Relaxed structures from a DFT study of an O vacancy near the interface of amorphous ZrO2 on amorphous Al2O3

They can include metastable forms and reference structures, such as a clean host or a free molecule. Learned potentials proposed many of the starting structures, and made any amorphous part.

A periodic cell (Al52O157Zr40), relaxed in r2SCAN:
249
Lattice="11 0 0 0 11 0 0 0 23.5601" pbc="T T T"
Al 3.283 7.121 0.089
O 0.712 4.5 0.156
Zr 0.021 6.551 0.166
Zr 4.625 2.217 0.406
Zr 1.114 9.457 0.375
O 9.61 3.083 0.518
O 7.085 7.249 0.499
O 2.312 0.142 0.566
O 3.721 5.394 0.557
Zr 8.133 1.773 0.811
O 10.095 8.276 1.048
Zr 8.04 8.907 1.064
Zr 4.492 9.96 1.056
O 1.663 7.545 1.278
O 4.379 7.741 1.433
O 8.613 10.92 1.405
O 7.433 4.978 1.581
O 0.862 1.937 1.665
O 6.32 9.805 1.774
Zr 5.347 5.765 1.889
O 4.355 1.033 1.983
O 5.003 3.64 1.989
O 10.228 5.846 2.114
Zr 0.02 3.801 2.176
O 0.746 9.823 2.378
O 6.973 1.59 2.571
O 3.321 9.838 2.715
Zr 2.095 0.583 2.753
Zr 10.647 8.077 3.062
O 8.515 8.927 3.119
O 1.568 4.24 3.248
Zr 2.978 7.89 3.271
Zr 8.301 5.338 3.378
O 3.923 6.088 3.389
O 6.656 6.692 3.377
Zr 7.454 10.771 3.477
Zr 5.216 2.361 3.564
O 9.499 3.59 3.552
O 1.236 7.082 3.925
O 3.304 1.623 4.079
O 9.127 0.733 4.17
O 6.969 3.919 4.194
O 9.405 6.95 4.399
O 1.048 0.692 4.498
O 6.072 9.532 4.455
O 4.459 3.875 4.697
Zr 2.72 4.941 4.7
Zr 7.481 7.942 4.883
Zr 8.394 2.501 5.017
O 10.908 8.977 4.981
O 6.551 1.404 5.108
O 3.466 8.346 5.174
Zr 10.432 10.854 5.532
O 8.474 9.705 5.628
O 7.526 5.989 5.718
O 1.988 3.355 5.926
Zr 2.451 1.366 5.966
Zr 5.869 4.725 5.978
Zr 10.912 7.131 6.052
O 4.263 0.394 6.201
O 10.049 1.986 6.246
O 1.613 5.921 6.166
Zr 4.819 9.42 6.155
O 10.195 5.145 6.291
O 4.156 5.856 6.462
O 7.677 3.47 6.685
O 6.545 8.326 6.686
O 1.339 10.953 6.885
O 4.891 3.215 7.156
Zr 0.702 4.154 7.296
Zr 5.847 1.422 7.381
O 1.127 8.106 7.415
O 7.858 0.844 7.612
Zr 8.479 5.269 7.561
Zr 7.852 9.75 7.583
O 9.968 10.45 7.588
Zr 2.884 6.905 7.671
O 9.4 7.311 7.652
O 5.848 10.394 7.947
O 6.411 5.273 7.986
O 3.774 8.745 7.969
Zr 9.71 1.66 8.27
O 9.928 3.805 8.449
Zr 0.767 9.826 8.466
O 1.431 5.564 8.571
O 3.804 0.978 8.752
Zr 5.051 4.183 8.998
O 6.118 2.372 9.233
O 4.064 6.045 9.417
O 0.095 0.757 9.541
O 8.397 9.319 9.507
Zr 4.29 10.07 9.535
O 3.115 3.643 9.587
O 8.55 5.623 9.598
Zr 2.17 1.725 9.753
Zr 9.452 7.463 9.929
O 2.184 10.378 9.878
O 8.992 2.16 10.127
O 0.058 8.705 10.065
O 5.78 8.514 10.151
O 2.308 7.433 10.309
Zr 2.129 5.343 10.47
Zr 9.581 4.089 10.642
O 0.804 3.753 10.664
O 5.781 10.98 10.683
O 5.546 4.062 11.062
O 10.61 6.082 11.121
Zr 4.472 7.291 11.076
Zr 5.636 1.914 11.16
Zr 7.26 9.643 11.187
O 3.695 1.677 11.414
Zr 10.174 0.874 11.491
O 3.698 9.134 11.486
O 8.433 7.884 11.61
Zr 1.57 8.97 11.592
O 1.276 1.458 11.778
O 8.178 0.383 11.942
O 8.205 4.459 12.143
O 3.236 5.914 12.199
O 6.157 6.579 12.209
O 10.165 2.757 12.292
Al 6.484 4.845 12.283
O 10.936 10.117 12.303
Al 0.877 3.2 12.381
Al 2.744 1.252 12.893
Al 10.77 6.297 12.89
O 6.465 2.153 12.985
O 1.133 7.467 13.04
Al 7.536 7.369 13.123
O 0.671 4.799 13.239
O 6.94 9.124 13.166
O 2.11 10.489 13.392
Al 8.098 1.362 13.539
O 2.225 2.919 13.549
O 9.089 6.327 13.688
O 4.253 0.655 13.793
Al 2.742 6.597 13.807
O 9.809 0.76 13.852
O 6.602 4.649 14.051
Al 8.386 4.572 14.141
O 3.544 8.199 14.145
Al 0.318 10.689 14.061
Al 5.609 1.539 14.435
Al 3.576 10.027 14.414
O 8.638 2.843 14.474
O 7.021 0.475 14.734
O 4.373 5.882 14.665
Al 6.848 9.701 14.843
Al 1.522 4.089 14.851
O 6.766 7.337 14.907
O 0.844 1.206 15.081
Al 10.215 2.134 15.097
Al 4.9 7.549 15.188
Al 5.388 4.633 15.313
O 1.947 5.831 15.26
O 5.175 9.506 15.441
O 10.812 9.645 15.393
O 10.828 3.832 15.506
O 5.199 2.839 15.569
O 8.223 9.179 15.824
O 3.053 10.799 15.938
O 8.415 5.218 15.969
Al 8.197 7.307 16.081
Al 2.177 1.334 16.227
O 2.382 3.189 16.177
O 9.976 7.081 16.379
O 9.619 1.219 16.496
Al 9.316 10.418 16.54
Al 10.232 5.187 16.613
Al 0.054 8.455 16.678
O 4.316 7.371 16.857
Al 2.246 6.244 16.998
O 5.838 4.893 17.068
Al 4.343 10.301 17.159
Al 5.482 2.421 17.333
O 1.621 7.917 17.335
O 5.269 0.749 17.404
O 7.23 2.848 17.535
Al 7.629 4.656 17.504
O 0.701 5.502 17.549
Al 8.491 1.651 17.747
O 7.352 7.156 17.673
O 10.341 9.691 17.811
O 8.013 10.968 17.81
O 2.453 1.536 17.938
Al 2.508 3.379 17.97
Al 5.61 7.628 18.003
O 9.558 4.364 18.106
O 3.175 5.174 18.081
O 5.545 9.355 18.195
O 2.975 10.064 18.383
O 4.381 3.158 18.594
Al 4.885 4.98 18.641
Al 2.133 8.649 18.872
Al 6.904 10.21 18.907
O 1.135 3.538 19.142
Al 0.12 5.046 19.226
O 7.591 5.106 19.249
O 9.112 2.046 19.32
Al 2.662 0.493 19.444
O 5.303 6.585 19.365
Al 10.677 10.364 19.418
Al 8.001 6.937 19.454
O 0.834 0.62 19.745
O 9.735 6.825 19.655
O 7.666 8.817 19.705
Al 8.787 3.825 19.773
O 0.673 8.973 19.832
O 1.114 6.223 20.176
O 3.038 7.906 20.163
O 6.679 0.408 20.268
Al 0.968 2.296 20.39
O 2.721 1.985 20.474
O 5.319 4.425 20.452
Al 3.95 3.2 20.577
Al 0.001 7.54 20.599
O 9.428 10.77 20.567
Al 8.239 1.266 20.711
O 10.223 4.229 20.743
O 3.723 10.616 20.758
O 7.8 3.026 21.044
Al 2.681 6.298 21.008
Al 5.699 6.07 21.179
O 7.261 6.929 21.184
O 2.96 4.513 21.345
Al 5.254 0.263 21.437
Al 7.236 8.668 21.413
Al 3.947 8.861 21.386
O 5.038 2.207 21.595
O 5.649 9.343 21.684
Al 6.351 3.45 21.846
O 4.306 6.938 21.942
O 0.422 2.405 22.099
O 0.052 8.061 22.302
Al 9.507 10.614 22.32
O 8.442 0.999 22.481
Al 10.319 3.844 22.556
O 6.348 5.056 22.601
O 8.386 9.278 22.596
O 1.936 6.342 22.663
O 9.393 5.494 22.947
Al 2.471 4.534 23.113
O 3.106 8.91 23.051
O 0.046 10.95 23.067
O 5.092 0.321 23.218
O 2.744 2.762 23.435
Al 1.249 1.522 23.486
O 6.566 2.684 23.5
Al 7.72 5.704 23.507

A periodic cell (Al52O157Zr40, charge +2), relaxed in r2SCAN:
249
Lattice="11 0 0 0 11 0 0 0 23.5601" pbc="T T T"
Al 3.334 7.093 0.023
O 0.756 4.469 0.146
Zr 0.076 6.508 0.128
Zr 1.174 9.424 0.278
Zr 4.657 2.214 0.376
O 2.37 0.14 0.506
O 9.65 3.082 0.506
O 3.747 5.372 0.533
O 7.138 7.24 0.492
Zr 8.164 1.815 0.789
Zr 4.565 9.956 0.97
O 10.123 8.182 1.076
Zr 8.121 8.855 1.089
O 1.698 7.543 1.22
O 4.444 7.712 1.364
O 8.613 10.947 1.445
O 7.511 4.956 1.52
O 0.881 1.898 1.614
Zr 5.412 5.734 1.813
O 6.361 9.748 1.765
O 4.543 1.028 1.956
O 5.059 3.657 1.968
O 10.337 5.771 2.106
Zr 0.049 3.745 2.185
O 0.802 9.788 2.301
O 3.391 9.846 2.609
Zr 2.064 0.498 2.65
O 7.138 1.724 2.682
Zr 10.848 7.924 3.023
Zr 3.147 7.877 3.155
O 8.566 8.993 3.172
Zr 8.347 5.314 3.308
O 6.752 6.691 3.312
Zr 7.49 10.807 3.329
O 1.535 4.091 3.397
O 4.054 6.055 3.383
Zr 5.225 2.408 3.555
O 9.491 3.522 3.557
O 1.501 6.913 3.733
O 3.305 1.546 3.966
O 6.971 3.998 4.252
O 9.452 6.913 4.302
O 0.989 0.704 4.415
O 8.974 0.579 4.589
O 6.286 9.694 4.57
O 4.352 3.862 4.702
Zr 2.651 5.102 4.674
Zr 7.488 7.944 4.836
O 0.162 8.925 4.842
O 3.617 8.407 5.04
Zr 8.323 2.536 5.086
O 6.4 1.61 5.211
Zr 10.575 10.713 5.538
Zr 2.463 1.417 5.771
O 7.394 6.082 5.817
Zr 5.738 4.774 5.976
O 8.946 9.026 5.955
O 1.957 3.344 6.144
O 1.327 6.009 6.108
O 4.205 0.412 6.238
Zr 10.518 7.353 6.197
Zr 4.812 9.431 6.206
O 9.914 5.318 6.295
O 10.184 2.317 6.376
O 3.949 5.881 6.427
O 6.528 8.386 6.687
O 1.334 0.094 6.849
O 7.667 3.488 6.78
Zr 0.414 4.279 7.064
O 4.838 3.245 7.172
O 7.821 0.817 7.444
Zr 5.775 1.433 7.359
O 0.957 8.23 7.428
Zr 7.865 9.696 7.627
O 9.97 10.593 7.625
Zr 8.288 5.308 7.671
Zr 2.656 6.92 7.675
O 9.268 7.294 7.886
O 3.674 8.758 7.937
O 6.247 5.319 8.002
O 5.831 10.412 8
Zr 9.513 1.701 8.212
O 9.952 3.852 8.508
O 1.327 5.474 8.505
Zr 0.78 9.972 8.527
O 3.81 0.993 8.852
Zr 4.958 4.156 9.023
O 6.117 2.379 9.237
O 0.209 1.034 9.415
O 3.953 6.012 9.412
O 3.014 3.596 9.541
O 8.347 9.376 9.534
Zr 4.279 10.027 9.545
O 8.45 5.608 9.701
Zr 2.267 1.745 9.97
Zr 9.428 7.471 10.007
O 10.972 8.852 10.048
O 2.175 10.422 9.96
O 8.936 2.15 10.106
O 5.764 8.503 10.132
O 2.137 7.444 10.15
Zr 2.008 5.403 10.437
O 0.785 3.752 10.709
Zr 9.559 4.082 10.667
O 5.694 10.956 10.774
Zr 4.492 7.217 11.046
O 5.472 4.058 11.084
O 10.62 6.104 11.121
Zr 5.65 1.905 11.167
Zr 7.21 9.656 11.233
O 3.653 9.018 11.443
Zr 10.165 0.88 11.482
O 3.673 1.691 11.504
O 8.397 7.911 11.648
Zr 1.53 8.945 11.594
O 8.161 0.396 11.933
O 1.255 1.455 11.854
O 8.183 4.428 12.155
O 3.156 5.971 12.154
O 6.142 6.562 12.194
O 10.133 2.74 12.275
Al 6.466 4.82 12.293
O 10.932 10.134 12.291
Al 0.843 3.222 12.426
Al 10.737 6.305 12.922
Al 2.712 1.262 13.002
O 6.45 2.154 12.989
O 1.095 7.479 13.04
Al 7.496 7.363 13.155
O 6.887 9.123 13.187
O 0.606 4.805 13.266
O 2.108 10.469 13.39
Al 8.095 1.368 13.547
O 2.212 2.961 13.566
O 9.055 6.326 13.68
O 4.229 0.665 13.85
O 9.814 0.766 13.825
Al 2.739 6.603 13.813
O 6.593 4.655 14.055
Al 0.316 10.685 14.06
Al 8.371 4.569 14.163
O 3.527 8.199 14.158
Al 3.557 10.013 14.441
Al 5.602 1.542 14.466
O 8.64 2.841 14.477
O 4.365 5.886 14.638
O 7.02 0.479 14.733
Al 1.516 4.093 14.886
O 6.753 7.321 14.916
Al 6.833 9.712 14.867
O 0.861 1.205 15.058
Al 10.217 2.13 15.105
Al 4.89 7.55 15.195
Al 5.379 4.648 15.32
O 1.946 5.831 15.258
O 10.804 9.641 15.383
O 10.828 3.816 15.525
O 5.162 9.5 15.454
O 5.197 2.862 15.568
O 8.219 9.171 15.817
O 8.418 5.215 15.969
O 3.018 10.767 15.957
Al 8.2 7.302 16.085
Al 2.174 1.317 16.245
O 2.385 3.177 16.185
O 9.983 7.074 16.361
O 9.623 1.2 16.487
Al 9.319 10.4 16.54
Al 10.236 5.186 16.617
Al 0.063 8.447 16.667
O 4.328 7.357 16.866
Al 2.256 6.242 17.002
O 5.848 4.898 17.07
Al 4.349 10.295 17.158
O 5.266 0.755 17.327
Al 5.49 2.425 17.324
O 1.632 7.915 17.322
O 7.238 2.842 17.532
Al 7.638 4.649 17.508
O 0.71 5.499 17.544
Al 8.494 1.638 17.743
O 7.369 7.158 17.68
O 10.348 9.673 17.806
O 8.024 10.952 17.81
O 2.468 1.528 17.948
Al 2.524 3.373 17.971
Al 5.627 7.629 18.006
O 9.566 4.361 18.103
O 3.188 5.173 18.086
O 5.565 9.36 18.2
O 2.996 10.056 18.388
O 4.393 3.153 18.596
Al 4.901 4.981 18.639
Al 2.147 8.642 18.857
Al 6.941 10.181 18.92
O 1.152 3.532 19.132
Al 0.135 5.038 19.218
O 9.123 2.039 19.312
O 7.606 5.1 19.255
Al 2.677 0.479 19.445
O 5.335 6.584 19.372
Al 10.692 10.354 19.407
Al 8.02 6.924 19.461
O 0.848 0.607 19.738
O 9.752 6.819 19.658
O 7.678 8.789 19.734
Al 8.807 3.817 19.766
O 0.695 8.969 19.828
O 3.065 7.889 20.136
O 1.129 6.217 20.161
O 6.708 0.4 20.259
Al 0.985 2.284 20.366
O 5.351 4.414 20.444
O 2.738 1.967 20.479
Al 3.974 3.181 20.552
Al 0.024 7.536 20.586
O 9.44 10.755 20.558
Al 8.264 1.262 20.708
O 10.248 4.219 20.729
O 3.761 10.603 20.745
Al 2.705 6.277 20.965
O 7.836 3.026 21.058
Al 5.723 6.058 21.167
O 7.303 6.9 21.227
O 2.988 4.498 21.314
Al 3.985 8.848 21.343
Al 5.287 0.261 21.407
Al 7.268 8.645 21.448
O 5.066 2.201 21.58
O 5.678 9.325 21.704
Al 6.367 3.451 21.823
O 4.331 6.925 21.921
O 0.439 2.39 22.074
O 0.099 8.063 22.298
Al 9.534 10.61 22.305
O 8.475 0.993 22.485
Al 10.356 3.828 22.53
O 6.34 5.049 22.615
O 1.968 6.316 22.629
O 8.425 9.271 22.629
O 9.441 5.483 22.919
O 3.143 8.895 23.009
Al 2.502 4.511 23.078
O 0.076 10.934 23.05
O 5.16 0.332 23.183
Al 1.286 1.511 23.433
O 2.77 2.746 23.416
Al 7.76 5.716 23.428
O 6.594 2.69 23.492

A periodic cell (Al52O157Zr40, charge -1, net moment 1 μB), relaxed in r2SCAN:
249
Lattice="11 0 0 0 11 0 0 0 23.5601" pbc="T T T"
O 0.721 4.494 0.127
Al 3.276 7.125 0.094
Zr 0.041 6.558 0.158
Zr 4.636 2.211 0.411
O 6.979 7.229 0.43
Zr 1.119 9.458 0.386
O 9.618 3.07 0.503
O 2.323 0.147 0.563
O 3.726 5.403 0.552
Zr 8.151 1.745 0.813
O 10.161 8.33 1.006
Zr 8.043 8.777 1.144
Zr 4.506 9.95 1.059
O 1.704 7.536 1.254
O 4.378 7.752 1.432
O 8.59 10.896 1.427
O 7.425 4.994 1.542
O 0.869 1.934 1.653
O 6.318 9.78 1.783
Zr 5.363 5.802 1.885
O 4.387 1.036 1.988
O 5.004 3.655 1.97
O 10.303 5.842 2.101
Zr 0.023 3.801 2.166
O 0.771 9.822 2.378
O 6.997 1.644 2.575
Zr 2.092 0.579 2.747
O 3.335 9.848 2.72
Zr 10.572 8.057 3.049
O 1.578 4.214 3.249
O 8.539 9.025 3.196
Zr 8.356 5.414 3.296
Zr 2.935 7.906 3.266
O 3.908 6.12 3.386
O 6.663 6.746 3.36
Zr 7.432 10.797 3.43
O 9.497 3.597 3.522
Zr 5.216 2.404 3.56
O 1.217 7.063 3.932
O 3.302 1.635 4.069
O 9.081 0.74 4.229
O 6.964 3.984 4.182
O 9.401 6.966 4.434
O 1.033 0.705 4.492
O 6.083 9.581 4.485
O 4.445 3.907 4.694
Zr 2.705 4.97 4.678
Zr 7.476 7.971 4.908
Zr 8.384 2.554 4.997
O 10.937 8.993 4.989
O 6.513 1.48 5.126
O 3.451 8.371 5.173
Zr 10.421 10.85 5.536
O 8.517 9.65 5.705
O 7.496 6.05 5.772
Zr 2.436 1.387 5.942
O 1.982 3.374 5.927
Zr 5.878 4.748 5.966
Zr 10.929 7.155 6.041
O 4.245 0.417 6.211
O 10.057 2.041 6.248
O 1.614 5.934 6.174
Zr 4.801 9.442 6.156
O 10.186 5.169 6.294
O 4.162 5.884 6.474
O 7.668 3.506 6.676
O 6.518 8.363 6.708
O 1.341 10.97 6.888
O 4.88 3.239 7.154
Zr 5.847 1.45 7.346
Zr 0.686 4.166 7.281
O 1.128 8.12 7.426
O 7.858 0.866 7.591
Zr 8.471 5.303 7.57
Zr 7.837 9.773 7.606
O 9.972 10.485 7.608
Zr 2.887 6.912 7.671
O 9.41 7.316 7.694
O 6.41 5.284 8.007
O 3.765 8.763 7.981
O 5.833 10.435 7.96
Zr 9.714 1.679 8.257
O 9.919 3.829 8.459
Zr 0.769 9.843 8.464
O 1.431 5.564 8.573
O 3.787 0.995 8.774
Zr 5.048 4.194 8.99
O 6.111 2.382 9.224
O 4.057 6.057 9.419
O 0.099 0.778 9.545
O 8.402 9.337 9.524
Zr 4.285 10.091 9.534
O 3.114 3.655 9.612
O 8.539 5.634 9.619
Zr 2.16 1.743 9.756
Zr 9.457 7.473 9.928
O 2.178 10.382 9.892
O 8.987 2.167 10.123
O 0.06 8.717 10.067
O 5.778 8.523 10.154
O 2.303 7.438 10.325
Zr 2.121 5.346 10.469
Zr 9.577 4.094 10.634
O 0.795 3.755 10.671
O 5.776 10.986 10.702
Zr 5.627 1.928 11.148
O 5.548 4.073 11.06
O 10.617 6.088 11.121
Zr 4.465 7.299 11.075
Zr 7.254 9.645 11.193
O 3.692 1.686 11.43
Zr 10.17 0.876 11.481
O 3.697 9.141 11.496
O 8.432 7.89 11.617
Zr 1.568 8.977 11.588
O 1.267 1.46 11.787
O 8.18 0.384 11.943
O 8.205 4.463 12.149
O 3.236 5.916 12.205
O 6.153 6.589 12.213
O 10.153 2.754 12.293
Al 6.485 4.856 12.277
O 10.926 10.118 12.306
Al 0.865 3.2 12.384
Al 2.737 1.253 12.897
Al 10.769 6.3 12.891
O 6.457 2.146 12.981
Al 7.535 7.373 13.124
O 1.131 7.468 13.051
O 0.658 4.797 13.245
O 6.937 9.125 13.175
O 2.103 10.486 13.389
Al 8.093 1.363 13.533
O 2.215 2.92 13.552
O 9.089 6.33 13.691
O 4.238 0.657 13.812
Al 2.737 6.597 13.808
O 9.8 0.756 13.859
O 6.602 4.657 14.044
Al 8.384 4.57 14.129
Al 0.309 10.685 14.057
O 3.541 8.197 14.152
Al 5.604 1.538 14.436
Al 3.565 10.021 14.412
O 8.631 2.842 14.476
O 7.019 0.477 14.734
O 4.371 5.886 14.675
Al 6.848 9.706 14.847
Al 1.517 4.078 14.852
O 6.766 7.331 14.912
O 0.837 1.197 15.083
Al 10.206 2.125 15.099
Al 4.902 7.551 15.192
Al 5.394 4.641 15.309
O 1.944 5.818 15.259
O 5.175 9.505 15.44
O 10.808 9.639 15.393
O 10.825 3.819 15.507
O 5.202 2.853 15.553
O 8.222 9.174 15.824
O 3.03 10.765 15.94
O 8.413 5.211 15.968
Al 8.197 7.299 16.082
Al 2.174 1.312 16.226
O 2.377 3.171 16.176
O 9.976 7.072 16.376
O 9.608 1.208 16.498
Al 9.317 10.407 16.542
Al 10.223 5.171 16.61
Al 0.054 8.447 16.676
O 4.337 7.386 16.865
Al 2.226 6.223 16.997
O 5.847 4.885 17.066
Al 4.352 10.282 17.146
O 5.25 0.752 17.326
Al 5.477 2.419 17.312
O 1.624 7.903 17.323
O 7.226 2.828 17.541
Al 7.635 4.634 17.505
O 0.687 5.487 17.548
O 7.366 7.156 17.681
Al 8.486 1.63 17.757
O 10.342 9.681 17.813
O 8.015 10.945 17.823
O 2.442 1.514 17.936
Al 2.509 3.358 17.968
Al 5.627 7.631 18.012
O 9.551 4.329 18.093
O 3.173 5.165 18.068
O 5.569 9.361 18.202
O 2.991 10.049 18.378
O 4.371 3.144 18.57
Al 4.882 4.971 18.63
Al 2.147 8.634 18.859
Al 6.939 10.171 18.943
O 1.132 3.523 19.136
Al 0.117 5.036 19.229
O 7.602 5.086 19.248
O 9.129 2.014 19.324
Al 2.668 0.474 19.443
O 5.314 6.573 19.358
Al 10.681 10.343 19.43
Al 8.014 6.911 19.463
O 9.754 6.789 19.634
O 0.84 0.599 19.75
O 7.684 8.78 19.742
Al 8.793 3.797 19.77
O 0.683 8.95 19.811
O 3.05 7.895 20.15
O 1.133 6.207 20.159
O 6.694 0.393 20.267
Al 0.972 2.279 20.386
O 5.321 4.403 20.417
O 2.726 1.975 20.46
Al 3.956 3.187 20.573
Al 0.015 7.518 20.582
O 9.435 10.727 20.589
Al 8.261 1.232 20.724
O 10.223 4.222 20.738
O 3.731 10.606 20.75
O 7.814 2.995 21.039
Al 2.695 6.29 21.003
Al 5.698 6.039 21.168
O 7.273 6.885 21.191
O 2.973 4.504 21.338
Al 5.264 0.243 21.436
Al 3.955 8.847 21.382
Al 7.241 8.62 21.462
O 5.046 2.187 21.576
O 5.657 9.327 21.661
Al 6.363 3.408 21.841
O 4.315 6.924 21.925
O 0.428 2.396 22.088
O 0.05 8.043 22.269
Al 9.494 10.556 22.356
O 8.444 0.959 22.486
Al 10.328 3.843 22.556
O 6.339 5.014 22.571
O 1.944 6.339 22.647
O 8.38 9.223 22.647
O 9.393 5.498 22.948
O 3.118 8.906 23.035
Al 2.485 4.532 23.11
O 0.045 10.94 23.066
O 5.097 0.308 23.212
O 2.756 2.759 23.424
Al 1.255 1.518 23.481
O 6.578 2.651 23.491
Al 7.699 5.704 23.465

A periodic cell (Al52O157Zr40, charge +1, net moment 1 μB), relaxed in r2SCAN:
249
Lattice="11 0 0 0 11 0 0 0 23.5601" pbc="T T T"
O 0.746 4.495 0.174
Zr 0.043 6.535 0.193
Zr 4.635 2.187 0.429
Zr 1.1 9.447 0.388
O 9.636 3.068 0.544
O 3.838 5.334 0.521
O 7.04 7.206 0.523
O 2.31 0.113 0.57
Zr 8.128 1.769 0.797
O 9.998 8.216 1.022
Zr 8.008 8.879 1.034
Zr 4.457 9.953 1.064
O 8.56 10.893 1.348
O 1.427 7.581 1.509
O 4.348 7.674 1.477
O 7.441 4.936 1.594
O 0.884 1.905 1.705
O 6.277 9.765 1.778
O 4.321 0.97 2.001
O 5.002 3.596 2.031
Zr 5.37 5.691 1.956
O 10.232 5.783 2.126
Zr 0.045 3.781 2.201
O 0.619 9.914 2.348
O 6.909 1.559 2.489
O 3.229 9.761 2.693
Zr 2.07 0.521 2.776
Zr 10.654 8.053 3.001
O 8.506 8.901 3.101
Zr 2.983 7.801 3.289
O 1.553 4.179 3.355
Zr 8.345 5.299 3.383
O 3.909 6.003 3.437
O 6.661 6.627 3.416
Zr 7.39 10.747 3.43
Zr 5.228 2.317 3.589
O 9.527 3.565 3.585
O 9.124 0.713 4.018
O 3.268 1.646 4.048
O 1.239 6.974 4.067
O 6.976 3.868 4.2
O 9.454 6.902 4.376
O 6.071 9.472 4.428
O 1.187 0.435 4.721
O 4.471 3.825 4.744
Zr 2.738 4.842 4.8
Zr 7.52 7.896 4.85
O 10.911 8.962 4.885
O 6.616 1.306 5.009
Zr 8.384 2.453 4.993
O 3.487 8.313 5.154
Zr 10.285 10.814 5.394
O 8.434 9.71 5.62
O 7.625 5.931 5.723
Zr 2.545 1.371 5.95
Zr 0.187 7.119 5.909
Zr 5.931 4.69 6.009
O 1.947 3.297 6.101
Zr 4.866 9.364 6.145
O 4.321 0.353 6.218
O 10.021 1.809 6.203
O 1.811 5.87 6.345
O 10.397 5.396 6.636
O 4.272 5.775 6.618
O 6.541 8.217 6.625
O 7.896 3.462 6.684
O 5.058 3.096 7.074
O 1.161 8.189 7.362
O 10.122 10.426 7.462
O 1.734 0.526 7.617
Zr 5.847 1.294 7.555
Zr 8.56 5.273 7.555
Zr 7.918 9.519 7.614
O 7.861 0.733 7.698
Zr 0.988 4.191 7.739
Zr 2.976 6.895 7.833
O 9.025 7.619 7.832
O 6.467 5.138 8.018
O 3.774 8.758 7.965
O 5.918 10.218 7.967
Zr 9.611 1.595 8.227
O 10.07 3.688 8.453
Zr 0.815 9.858 8.481
O 2.887 3.438 8.79
O 1.445 5.804 8.849
O 4.11 0.908 8.884
Zr 4.943 4.183 8.909
O 6.168 2.448 9.26
O 4.159 6.059 9.419
O 10.994 0.716 9.555
Zr 2.204 1.629 9.584
O 8.709 5.635 9.563
O 8.496 9.544 9.625
Zr 4.37 9.989 9.584
Zr 9.413 7.598 9.922
O 2.258 10.397 9.973
O 8.936 2.183 10.122
O 0.121 8.738 10.06
O 5.847 8.496 10.168
O 2.43 7.623 10.287
O 0.862 3.917 10.612
Zr 9.557 4.047 10.625
O 5.774 10.982 10.785
Zr 1.607 5.881 10.923
O 5.434 4.11 11.025
Zr 5.586 1.944 11.115
Zr 4.534 7.239 11.082
O 10.556 6.214 11.2
Zr 7.279 9.704 11.243
O 3.622 1.854 11.316
Zr 10.16 0.892 11.475
O 8.375 7.892 11.615
O 3.813 9.126 11.602
Zr 1.667 9.158 11.622
O 1.272 1.503 11.686
O 8.183 0.432 11.982
O 8.182 4.483 12.13
O 3.212 5.986 12.238
O 6.143 6.556 12.239
O 10.201 2.803 12.251
Al 0.913 3.244 12.278
Al 6.446 4.803 12.264
O 10.95 10.159 12.325
Al 2.737 1.337 12.819
O 6.452 2.232 12.937
O 1.147 7.446 12.883
Al 10.672 6.38 12.985
O 0.684 4.894 13.129
Al 7.482 7.391 13.141
O 6.948 9.151 13.208
O 2.121 10.561 13.367
Al 8.087 1.419 13.532
O 2.195 2.973 13.513
O 4.25 0.734 13.705
O 9.032 6.371 13.728
O 9.804 0.815 13.855
Al 2.779 6.646 13.86
O 6.56 4.661 14.049
Al 0.307 10.753 14.072
Al 8.337 4.603 14.156
O 3.489 8.261 14.219
Al 5.592 1.62 14.385
Al 3.598 10.099 14.389
O 8.63 2.887 14.459
O 6.991 0.549 14.717
O 4.351 5.934 14.689
Al 1.514 4.125 14.82
O 6.74 7.348 14.928
Al 6.85 9.778 14.856
O 0.843 1.255 15.073
Al 10.211 2.182 15.081
O 1.898 5.878 15.245
Al 4.892 7.613 15.217
Al 5.366 4.672 15.329
O 10.816 3.902 15.445
O 5.177 9.565 15.429
O 10.826 9.675 15.385
O 5.174 2.866 15.575
O 8.22 9.222 15.824
O 3.092 10.885 15.911
O 8.399 5.24 15.972
Al 8.186 7.34 16.075
Al 2.177 1.388 16.211
O 2.363 3.243 16.162
O 9.972 7.112 16.355
O 9.622 1.267 16.485
Al 9.313 10.462 16.545
Al 10.214 5.214 16.615
Al 0.046 8.49 16.683
O 4.317 7.416 16.874
Al 2.209 6.27 17
O 5.825 4.929 17.072
Al 4.342 10.337 17.161
Al 5.475 2.44 17.341
O 1.609 7.942 17.344
O 5.279 0.767 17.476
O 7.219 2.883 17.542
Al 7.614 4.695 17.519
O 0.673 5.534 17.564
Al 8.495 1.699 17.74
O 7.364 7.166 17.672
O 8.01 0.016 17.791
O 10.336 9.723 17.809
O 2.432 1.571 17.923
Al 2.49 3.412 17.966
Al 5.621 7.647 18.008
O 9.54 4.379 18.1
O 3.151 5.21 18.071
O 5.541 9.374 18.183
O 2.964 10.091 18.371
O 4.353 3.188 18.576
Al 4.855 5.003 18.631
Al 2.135 8.672 18.879
Al 6.889 10.258 18.876
O 1.124 3.571 19.147
Al 0.103 5.079 19.249
O 9.129 2.058 19.315
O 7.596 5.138 19.27
Al 2.646 0.524 19.43
O 5.299 6.597 19.357
Al 8.031 6.971 19.442
Al 10.672 10.384 19.423
O 0.826 0.644 19.74
O 9.765 6.832 19.653
O 7.68 8.86 19.658
Al 8.78 3.833 19.776
O 0.669 8.99 19.837
O 1.107 6.221 20.246
O 3.023 7.919 20.187
O 6.677 0.42 20.266
Al 0.951 2.32 20.392
O 5.301 4.429 20.434
O 2.708 2.01 20.463
Al 3.938 3.216 20.58
Al 0.012 7.562 20.625
O 9.43 10.779 20.578
Al 8.243 1.27 20.696
O 10.216 4.221 20.758
O 3.701 10.639 20.76
O 7.777 3.016 21.014
Al 2.682 6.306 21.042
Al 5.763 6.064 21.128
O 7.284 6.98 21.152
Al 5.246 0.283 21.429
O 2.949 4.524 21.372
Al 7.237 8.714 21.361
Al 3.942 8.901 21.372
O 5.021 2.211 21.597
O 5.643 9.363 21.65
Al 6.344 3.443 21.834
O 4.368 6.927 21.909
O 0.432 2.403 22.116
O 0.106 8.062 22.333
Al 9.492 10.626 22.336
O 8.445 1.024 22.469
O 6.418 5.058 22.539
Al 10.331 3.837 22.576
O 8.372 9.281 22.576
O 2.018 6.379 22.766
O 9.412 5.487 22.974
Al 2.504 4.517 23.142
O 3.152 8.867 23.082
O 0.041 10.941 23.082
O 5.082 0.306 23.219
Al 1.252 1.509 23.503
O 2.755 2.742 23.464
O 6.555 2.693 23.492
Al 7.73 5.684 23.526
Al 3.522 7.063 23.546
